Relaxed structures from a DFT study of these cases:
- the reaction Sc(CO)* + CO(g) → Sc(CO)2* at a top Sc atom (originally bonded to 5 F) on ScF3(100) at its fivefold site
- the reaction Sc(CO)2* + 3 F* → Sc vacancy + ScF3(CO)2(g) at a top Sc atom (originally bonded to 5 F) on ScF3(100) at its fivefold site
- the reaction Sc* + 3 F* → Sc vacancy + ScF3(g) at a top Sc atom (originally bonded to 5 F) on ScF3(100) at its fivefold site
- the reaction Sc* + 3 F* + 2 CO(g) → Sc vacancy + ScF3(CO)2(g) at a top Sc atom (originally bonded to 5 F) on ScF3(100) at its fivefold site
- the etch reaction ScF3(s) + 2 CO(g) → ScF3(CO)2(g) of bulk ScF3 (Pm-3m)
- a top Sc atom (originally bonded to 5 F) carrying 1 CO on ScF3(100) at its fivefold site
- a top Sc atom (originally bonded to 5 F) carrying 2 CO on ScF3(100) at its fivefold site

They can include metastable forms and reference structures, such as a clean host or a free molecule. Learned potentials proposed many of the starting structures, and made any amorphous part.

A slab (2 C, 90 F, 2 O and 30 Sc atoms), relaxed in r2SCAN+rVV10 with the first 35 atoms held:
124
Lattice="12.7155 0 0 0 12.7155 0 0 0 32.5" pbc="T T F"
F 8.837 1.39 6.002
F 1.21 3.934 6.002
F 6.298 6.477 6
F 11.379 9.02 6.001
F 3.749 11.561 6.002
Sc 8.912 1.263 7.825
Sc 1.282 3.806 7.824
Sc 6.368 6.349 7.822
Sc 11.455 8.892 7.823
Sc 3.825 11.435 7.824
F 10.866 0.598 7.906
F 0.639 1.844 7.917
F 3.237 3.141 7.907
F 5.725 4.387 7.915
F 8.323 5.684 7.906
F 10.812 6.931 7.918
F 0.694 8.227 7.903
F 3.183 9.474 7.919
F 5.78 10.771 7.904
F 8.268 12.017 7.918
F 4.487 0.663 8.087
F 6.963 1.904 8.101
F 9.573 3.205 8.089
F 12.049 4.447 8.099
F 1.943 5.748 8.091
F 4.419 6.989 8.096
F 7.029 8.292 8.088
F 9.506 9.533 8.1
F 12.117 10.835 8.087
F 1.877 12.076 8.102
Sc 0.005 0.001 8.293
Sc 5.091 2.544 8.293
Sc 10.177 5.087 8.293
Sc 2.548 7.63 8.292
Sc 7.634 10.173 8.293
F 9.007 1.173 9.974
F 1.336 3.707 9.975
F 6.428 6.222 9.974
F 11.537 8.786 9.974
F 3.883 11.315 9.974
F 12.629 0.118 10.216
F 4.978 2.727 10.195
F 10.108 5.173 10.219
F 2.486 7.797 10.207
F 7.535 10.279 10.2
F 6.961 1.889 11.826
Sc 8.864 1.242 11.933
Sc 1.303 3.821 11.928
F 1.895 5.749 11.945
Sc 6.37 6.341 11.928
Sc 11.462 8.894 11.927
Sc 3.833 11.436 11.927
F 4.43 0.648 11.965
F 12.092 4.446 12.026
F 4.449 6.953 11.999
F 6.977 8.261 11.965
F 9.534 9.481 11.971
F 12.064 10.822 12.026
F 1.895 12.024 12.019
F 0.728 1.885 12.148
F 9.538 3.163 12.121
F 8.321 12.027 12.1
Sc 5.099 2.534 12.248
F 3.206 3.214 12.167
F 5.776 4.44 12.233
F 8.284 5.739 12.189
F 10.856 6.983 12.189
F 0.656 8.295 12.224
F 3.232 9.528 12.228
F 5.739 10.828 12.213
F 10.801 0.653 12.253
Sc 10.184 5.086 12.286
Sc 2.562 7.624 12.27
Sc 7.641 10.141 12.256
Sc 0.015 12.708 12.281
F 8.456 1.261 13.935
F 1.408 4.027 14.002
F 6.348 6.541 13.998
F 11.372 9.036 13.991
F 3.785 11.624 13.984
O 11.839 2.713 14.105
F 5.147 2.412 14.201
F 2.643 7.468 14.222
F 7.721 9.991 14.204
F 10.203 5.037 14.257
F 0.052 12.655 14.255
C 10.88 2.238 14.441
Sc 8.978 1.293 15.858
Sc 1.339 3.839 15.92
Sc 6.406 6.4 15.916
Sc 11.497 8.917 15.905
Sc 3.88 11.464 15.894
F 8.386 12.094 15.914
F 5.814 4.505 16.058
F 0.654 8.269 16.051
F 3.277 9.572 16.056
F 5.746 10.829 16.086
F 7.092 1.879 16.192
F 0.735 1.951 16.211
F 3.201 3.2 16.157
F 8.273 5.79 16.2
F 10.901 7.045 16.16
F 10.822 0.544 16.32
F 4.49 0.594 16.296
Sc 5.17 2.552 16.345
F 12.173 4.435 16.274
F 4.546 6.967 16.31
F 7.019 8.249 16.34
F 9.641 9.505 16.293
Sc 7.703 10.21 16.337
F 12.157 10.74 16.312
F 2.019 12.037 16.272
F 9.497 3.189 16.383
Sc 10.214 5.12 16.436
F 1.946 5.674 16.352
Sc 2.595 7.642 16.367
Sc 0.08 12.7 16.449
F 7.688 10.536 18.145
F 5.204 2.675 18.173
F 2.501 7.844 18.182
F 0.102 0.056 18.274
F 10.216 5.24 18.259
C 8.781 0.968 18.369
O 8.682 0.816 19.473

A slab (2 C, 90 F, 2 O and 30 Sc atoms), relaxed in r2SCAN+rVV10 with the first 35 atoms held:
124
Lattice="12.7155 0 0 0 12.7155 0 0 0 32.5" pbc="T T F"
F 8.837 1.39 6.002
F 1.21 3.934 6.002
F 6.298 6.477 6
F 11.379 9.02 6.001
F 3.749 11.561 6.002
Sc 8.912 1.263 7.825
Sc 1.282 3.806 7.824
Sc 6.368 6.349 7.822
Sc 11.455 8.892 7.823
Sc 3.825 11.435 7.824
F 10.866 0.598 7.906
F 0.639 1.844 7.917
F 3.237 3.141 7.907
F 5.725 4.387 7.915
F 8.323 5.684 7.906
F 10.812 6.931 7.918
F 0.694 8.227 7.903
F 3.183 9.474 7.919
F 5.78 10.771 7.904
F 8.268 12.017 7.918
F 4.487 0.663 8.087
F 6.963 1.904 8.101
F 9.573 3.205 8.089
F 12.049 4.447 8.099
F 1.943 5.748 8.091
F 4.419 6.989 8.096
F 7.029 8.292 8.088
F 9.506 9.533 8.1
F 12.117 10.835 8.087
F 1.877 12.076 8.102
Sc 0.005 0.001 8.293
Sc 5.091 2.544 8.293
Sc 10.177 5.087 8.293
Sc 2.548 7.63 8.292
Sc 7.634 10.173 8.293
F 8.996 1.14 9.985
F 1.365 3.695 9.987
F 6.422 6.255 9.98
F 11.503 8.82 9.977
F 3.85 11.284 9.978
F 12.633 0.114 10.223
F 4.901 2.732 10.183
F 10.111 5.186 10.2
F 2.534 7.765 10.208
F 7.599 10.341 10.209
F 4.393 0.66 11.818
F 6.939 1.867 11.806
Sc 8.864 1.288 11.941
Sc 1.288 3.815 11.939
F 6.965 8.286 11.91
Sc 11.465 8.875 11.933
Sc 3.823 11.45 11.929
F 9.532 3.183 11.993
F 12.084 4.403 12.002
F 1.887 5.737 12.022
Sc 6.375 6.344 11.956
F 9.528 9.474 12.045
F 5.778 4.413 12.094
F 4.44 6.943 12.051
F 10.859 6.965 12.089
F 0.672 8.305 12.096
F 12.076 10.809 12.059
F 1.89 12.044 12.067
F 0.679 1.896 12.19
Sc 5.083 2.529 12.199
F 8.29 5.732 12.188
F 5.734 10.848 12.179
F 8.29 12.069 12.237
Sc 0.002 0.003 12.288
F 10.788 0.666 12.274
F 3.195 3.218 12.275
Sc 10.188 5.075 12.256
Sc 2.564 7.633 12.269
F 3.232 9.544 12.253
Sc 7.621 10.14 12.265
F 8.518 1.57 13.957
F 1.229 3.909 14.022
F 6.4 6.605 13.977
F 11.534 8.707 14.016
F 3.866 11.71 14.005
F 5.085 1.962 14.113
O 10.328 11.031 14.121
F 10.313 5.032 14.205
F 2.509 7.557 14.225
F 7.612 9.998 14.235
F 0.04 12.663 14.265
C 9.867 12.006 14.429
F 5.653 4.302 14.772
Sc 8.902 1.106 15.858
Sc 1.308 3.824 15.935
Sc 6.263 5.987 15.858
Sc 11.462 8.802 15.938
Sc 3.901 11.556 15.922
Sc 5.226 2.733 15.978
F 9.601 2.989 16.027
F 8.186 5.47 16.025
F 4.443 6.765 16.125
F 3.243 9.645 16.06
F 0.764 1.924 16.223
F 3.251 3.228 16.155
F 9.571 9.385 16.239
F 5.688 10.763 16.206
F 10.835 0.635 16.317
F 7.039 1.905 16.25
F 12.156 4.362 16.279
Sc 10.155 4.948 16.328
F 1.893 5.676 16.317
F 10.83 6.938 16.273
F 6.92 7.927 16.292
F 0.616 8.231 16.256
F 12.091 10.697 16.27
F 8.162 11.977 16.272
F 2.027 12.088 16.282
F 4.526 0.725 16.404
Sc 2.608 7.661 16.354
Sc 7.56 9.891 16.395
Sc 0.06 12.679 16.432
F 5.763 4.337 17.134
F 10.013 4.822 18.154
F 2.686 7.783 18.178
F 7.582 9.996 18.219
F 0.065 0.004 18.261
C 8.992 1.371 18.385
O 9.078 1.528 19.489

A slab (2 C, 90 F, 2 O and 30 Sc atoms), relaxed in r2SCAN+rVV10 with the first 35 atoms held:
124
Lattice="12.7155 0 0 0 12.7155 0 0 0 32.5" pbc="T T F"
F 8.837 1.39 6.002
F 1.21 3.934 6.002
F 6.298 6.477 6
F 11.379 9.02 6.001
F 3.749 11.561 6.002
Sc 8.912 1.263 7.825
Sc 1.282 3.806 7.824
Sc 6.368 6.349 7.822
Sc 11.455 8.892 7.823
Sc 3.825 11.435 7.824
F 10.866 0.598 7.906
F 0.639 1.844 7.917
F 3.237 3.141 7.907
F 5.725 4.387 7.915
F 8.323 5.684 7.906
F 10.812 6.931 7.918
F 0.694 8.227 7.903
F 3.183 9.474 7.919
F 5.78 10.771 7.904
F 8.268 12.017 7.918
F 4.487 0.663 8.087
F 6.963 1.904 8.101
F 9.573 3.205 8.089
F 12.049 4.447 8.099
F 1.943 5.748 8.091
F 4.419 6.989 8.096
F 7.029 8.292 8.088
F 9.506 9.533 8.1
F 12.117 10.835 8.087
F 1.877 12.076 8.102
Sc 0.005 0.001 8.293
Sc 5.091 2.544 8.293
Sc 10.177 5.087 8.293
Sc 2.548 7.63 8.292
Sc 7.634 10.173 8.293
F 8.962 1.137 9.979
F 1.382 3.693 9.976
F 6.424 6.255 9.981
F 11.519 8.796 9.993
F 3.867 11.318 9.978
F 12.642 0.091 10.219
F 4.943 2.695 10.197
F 10.099 5.293 10.186
F 2.467 7.751 10.206
F 7.598 10.312 10.216
F 12.107 4.546 11.826
Sc 8.879 1.316 11.934
F 6.975 1.965 11.908
F 9.64 3.179 11.861
Sc 1.262 3.818 11.926
F 4.48 7.073 11.918
Sc 11.48 8.873 11.949
Sc 3.83 11.431 11.932
F 4.51 0.609 11.966
Sc 6.369 6.344 11.956
F 7.103 8.24 12.039
F 9.581 9.581 12.036
F 8.246 5.602 12.116
F 2.001 5.689 12.062
F 12.183 10.773 12.077
F 1.934 12.145 12.057
F 10.777 0.598 12.219
F 0.562 1.934 12.163
Sc 5.062 2.539 12.244
F 3.124 3.106 12.244
F 5.652 4.461 12.189
Sc 10.186 5.081 12.206
F 10.728 7.012 12.183
F 0.643 8.174 12.159
F 3.121 9.562 12.205
F 5.717 10.734 12.175
F 8.221 12.124 12.249
Sc 0.013 0.005 12.281
Sc 2.582 7.615 12.269
Sc 7.647 10.158 12.278
F 8.74 1.757 13.951
F 1.05 3.92 14.009
F 6.168 6.496 13.978
F 11.549 8.734 14.04
F 3.841 11.543 14.005
F 10.665 4.787 14.124
O 10.403 11.103 14.132
F 5.083 2.353 14.187
F 2.694 7.507 14.229
F 7.712 10.116 14.248
F 0.055 12.7 14.255
C 9.883 12.06 14.401
F 8.479 5.782 14.789
Sc 8.912 1.215 15.857
Sc 1.17 3.845 15.929
Sc 6.723 6.202 15.858
Sc 3.891 11.403 15.921
F 5.956 4.365 15.959
Sc 9.965 5.114 15.994
Sc 11.592 8.815 15.956
F 7.019 1.781 16.133
F 3.085 3.195 16.093
F 0.657 1.952 16.246
F 9.486 3.169 16.205
F 1.923 5.644 16.245
F 7.235 8.1 16.194
F 0.727 8.18 16.217
F 3.302 9.514 16.154
F 5.749 10.733 16.183
F 12.179 10.703 16.249
F 2.017 12.015 16.245
F 4.469 0.543 16.311
F 10.845 0.722 16.298
Sc 5.08 2.53 16.3
F 4.767 6.841 16.281
F 10.818 6.952 16.262
F 9.72 9.48 16.307
F 8.256 12.069 16.314
F 11.997 4.457 16.41
Sc 2.806 7.517 16.367
Sc 7.712 10.071 16.419
Sc 0.072 12.692 16.421
F 8.331 5.579 17.139
F 5.14 2.688 18.128
F 2.692 7.575 18.191
F 7.641 10.095 18.248
F 0.061 12.684 18.25
C 8.82 1.256 18.397
O 8.771 1.226 19.515

A slab (2 C, 90 F, 2 O and 30 Sc atoms), relaxed in r2SCAN+rVV10 with the first 35 atoms held:
124
Lattice="12.7155 0 0 0 12.7155 0 0 0 32.5" pbc="T T F"
F 8.837 1.39 6.002
F 1.21 3.934 6.002
F 6.298 6.477 6
F 11.379 9.02 6.001
F 3.749 11.561 6.002
Sc 8.912 1.263 7.825
Sc 1.282 3.806 7.824
Sc 6.368 6.349 7.822
Sc 11.455 8.892 7.823
Sc 3.825 11.435 7.824
F 10.866 0.598 7.906
F 0.639 1.844 7.917
F 3.237 3.141 7.907
F 5.725 4.387 7.915
F 8.323 5.684 7.906
F 10.812 6.931 7.918
F 0.694 8.227 7.903
F 3.183 9.474 7.919
F 5.78 10.771 7.904
F 8.268 12.017 7.918
F 4.487 0.663 8.087
F 6.963 1.904 8.101
F 9.573 3.205 8.089
F 12.049 4.447 8.099
F 1.943 5.748 8.091
F 4.419 6.989 8.096
F 7.029 8.292 8.088
F 9.506 9.533 8.1
F 12.117 10.835 8.087
F 1.877 12.076 8.102
Sc 0.005 0.001 8.293
Sc 5.091 2.544 8.293
Sc 10.177 5.087 8.293
Sc 2.548 7.63 8.292
Sc 7.634 10.173 8.293
F 8.974 1.151 10.002
F 1.349 3.715 9.989
F 6.404 6.255 9.973
F 11.504 8.802 9.989
F 3.926 11.314 9.973
F 12.582 0.172 10.184
F 5.022 2.665 10.204
F 10.126 5.248 10.203
F 2.469 7.733 10.214
F 7.546 10.296 10.214
F 1.899 12.064 11.814
F 9.511 3.213 11.946
Sc 1.298 3.815 11.944
Sc 6.365 6.355 11.93
Sc 11.437 8.894 11.948
Sc 3.818 11.441 11.926
F 4.444 0.637 12.022
Sc 8.907 1.268 11.983
F 6.985 1.887 12
F 12.127 4.55 11.978
F 4.448 7 12.04
F 6.987 8.274 12.021
F 9.527 9.539 12.036
F 12.095 10.806 11.995
F 0.667 1.896 12.149
F 1.943 5.714 12.084
F 10.838 0.629 12.196
F 3.194 3.185 12.158
F 5.739 4.451 12.183
F 8.271 5.739 12.151
F 10.799 7.014 12.192
F 0.624 8.258 12.203
F 3.181 9.541 12.191
F 5.705 10.819 12.246
F 8.273 12.077 12.205
Sc 0.026 12.69 12.18
Sc 5.103 2.536 12.263
Sc 10.179 5.092 12.261
Sc 2.544 7.632 12.283
Sc 7.624 10.176 12.288
O 11.372 2.865 13.818
F 8.852 1.439 14.015
F 6.33 6.433 14.002
F 11.388 9.066 14.037
F 3.55 11.596 13.99
F 1.316 3.771 14.06
F 0.356 12.549 14.136
F 5.093 2.441 14.215
F 10.164 5.164 14.225
F 2.55 7.548 14.243
F 7.614 10.061 14.245
C 11.648 2.107 14.596
F 10.574 12.538 15.067
Sc 6.338 6.324 15.92
Sc 3.596 11.488 15.916
Sc 12.383 0.082 16.024
Sc 9.121 1.091 15.985
F 7.155 1.798 16.046
Sc 1.371 3.747 15.996
Sc 11.366 8.948 15.96
F 9.631 3.071 16.137
F 3.06 9.59 16.147
F 5.498 10.813 16.111
F 5.765 4.44 16.153
F 12.177 4.362 16.209
F 8.216 5.703 16.21
F 4.461 6.934 16.24
F 10.806 7.053 16.215
F 0.529 8.286 16.181
F 8.194 12.063 16.229
F 4.336 0.579 16.258
Sc 5.246 2.446 16.339
F 3.245 3.176 16.269
F 1.89 5.633 16.295
F 6.92 8.183 16.277
F 9.497 9.521 16.302
F 0.779 1.861 16.435
Sc 10.187 5.049 16.36
Sc 2.495 7.617 16.381
Sc 7.48 10.166 16.381
F 1.716 12.074 16.364
F 12.031 10.81 16.457
F 10.947 0.867 17.175
F 5.406 2.432 18.172
F 10.182 5.03 18.191
F 2.498 7.693 18.21
F 7.415 10.224 18.213
C 8.516 1.371 18.44
O 8.267 1.514 19.521

A molecule (2 C, 3 F, 2 O and 1 Sc atoms), relaxed in r2SCAN+rVV10:
8
pbc="F F F"
Sc 0 0 0
F 0.745 -1.116 -1.292
F -1.828 -0.071 0.349
F 1.082 1.182 0.948
C -0.402 1.762 -1.747
O -0.583 2.547 -2.524
C 0.403 -1.76 1.744
O 0.584 -2.545 2.521
